Relaxed structures: P-62m Pd2Ge(11-21) on P-62m Pt2Ge(11-21)

1 cell of Pd2Ge(11-21) on 1 of Pt2Ge(11-21), with [2-1-1-3] along [1-213]; the film is strained by +1.3% and +0.7% in the plane and −0.7% along its normal. The learned potential PET-MAD placed the film on the substrate, for up to three pairs of terminations. DFT then relaxed up to 6 Å on each side of the interface, with the rest of the substrate held and the rest of the film rigid, and the same atoms of each slab alone.

The interface (30 Ge, 30 Pd and 30 Pt atoms), relaxed in r2SCAN+rVV10:
90
Lattice="7.5916 0 0 1.3085 7.478 0 0 0 36" pbc="T T F"
Ge 1.921 6.757 6.537
Pt 3.5 4.883 6.82
Pt 0.481 1.737 7.091
Pt 5.335 2.682 7.096
Pt 7.113 7.304 7.087
Ge 2.77 2.581 7.154
Ge 5.897 5.19 7.151
Pt 2.943 0.032 7.495
Pt 8.377 4.59 7.505
Ge 6.328 1.514 8.972
Pt 1.703 7.021 9.104
Pt 3.732 2.045 9.394
Pt 6.246 4.157 9.396
Pt 3.501 4.861 9.549
Pt 0.966 2.278 9.901
Pt 6.491 6.925 9.894
Ge 3.903 7.474 10.043
Ge 0.864 4.939 10.052
Ge 4.639 3.516 11.334
Pt 6.291 1.548 11.503
Pt 2.122 3.961 11.877
Pt 4.633 6.071 11.877
Pt 1.842 6.843 11.936
Pt 3.5 1.444 12.27
Pt 6.874 4.279 12.27
Ge 6.884 6.845 12.328
Ge 0.915 1.913 12.489
Ge 2.909 5.554 13.818
Pt 4.489 3.517 13.984
Pt 8.004 6.083 14.305
Pt 6.584 1.502 14.408
Pt 1.707 0.617 14.454
Ge 4.103 1.157 14.599
Pt 1.607 3.47 14.587
Pt 5.133 6.155 14.859
Ge 6.714 4.015 14.957
Ge 7.459 0.112 16.324
Pt 2.677 5.475 16.471
Pt 4.993 0.676 16.782
Ge 2.456 3.013 16.818
Pt 7.583 2.663 16.939
Pt 4.846 3.555 16.879
Pt 7.399 5.539 16.999
Pt 2.067 0.647 17.374
Ge 4.953 6.05 17.445
Ge 5.719 2.131 18.755
Ge 0.953 4.778 18.965
Pd 8.484 7.382 19.006
Pd 3.223 2.747 19.164
Pd 3.22 5.618 19.325
Pd 4.305 0.09 19.411
Pd 5.956 4.684 19.411
Pd 7.933 2.574 19.804
Ge 1.914 0.588 19.91
Ge 4.029 4.118 21.192
Ge 6.976 6.625 21.195
Pd 5.536 1.841 21.339
Pd 1.47 4.708 21.439
Pd 0.287 0.089 21.761
Pd 2.683 2.067 21.8
Pd 4.363 6.651 21.807
Pd 6.26 4.495 22.225
Ge 7.861 2.542 22.311
Ge 4.081 1.018 23.54
Ge 2.412 6.037 23.56
Pd 3.887 3.733 23.764
Pd 7.381 6.664 23.765
Pd 1.457 1.133 24.19
Pd 6.248 2.041 24.153
Pd 1.044 4.047 24.154
Pd 4.601 6.427 24.647
Ge 6.225 4.493 24.707
Ge 7.068 0.493 25.874
Ge 2.432 2.98 25.876
Pd 4.456 1.16 26.161
Pd 2.227 5.664 26.165
Pd 7.397 3.095 26.542
Pd 4.598 3.991 26.511
Pd 7.004 6.012 26.508
Pd 1.641 0.918 26.979
Ge 4.569 6.473 27.125
Pd 6.748 0.388 28.382
Pd 2.594 3.276 28.385
Ge 5.215 2.608 28.487
Ge 8.27 5.169 28.479
Pd 5.715 5.112 28.834
Pd 3.833 0.626 28.901
Pd 2.867 6.188 28.904
Pd 7.513 2.968 29.272
Ge 1.469 1.128 29.466

The strained slab of P-62m Pd2Ge(11-21) alone (15 Ge and 30 Pd atoms), relaxed in r2SCAN+rVV10:
45
Lattice="7.5916 0 0 1.3085 7.478 0 0 0 24" pbc="T T F"
Ge 5.333 2.404 6.767
Ge 8.37 5.023 6.781
Pd 6.857 0.048 6.903
Pd 2.926 3.079 6.907
Ge 1.663 0.872 7.245
Pd 5.805 4.923 7.199
Pd 4.045 0.36 7.275
Pd 3.027 5.91 7.28
Pd 7.666 2.766 7.546
Ge 3.983 4.175 8.905
Ge 6.9 6.606 8.892
Pd 5.556 1.698 9.234
Pd 1.458 4.646 9.234
Pd 0.349 0.048 9.462
Pd 2.679 2.01 9.46
Pd 4.4 6.639 9.643
Pd 6.252 4.424 9.975
Ge 7.878 2.489 10.062
Ge 4.013 1.066 11.314
Ge 2.357 6.054 11.316
Pd 3.841 3.752 11.513
Pd 7.336 6.683 11.514
Pd 1.412 1.153 11.939
Pd 6.203 2.061 11.902
Pd 0.998 4.066 11.903
Pd 4.555 6.446 12.396
Ge 6.179 4.512 12.456
Ge 7.023 0.512 13.623
Ge 2.386 2.999 13.625
Pd 4.411 1.179 13.911
Pd 2.181 5.683 13.915
Pd 7.351 3.115 14.291
Pd 4.552 4.01 14.26
Pd 6.959 6.031 14.257
Pd 1.596 0.937 14.729
Ge 4.524 6.492 14.875
Pd 6.702 0.407 16.131
Pd 2.549 3.296 16.134
Ge 5.169 2.627 16.237
Ge 8.225 5.188 16.228
Pd 5.669 5.132 16.584
Pd 3.788 0.646 16.65
Pd 2.822 6.207 16.653
Pd 7.468 2.987 17.021
Ge 1.423 1.147 17.215
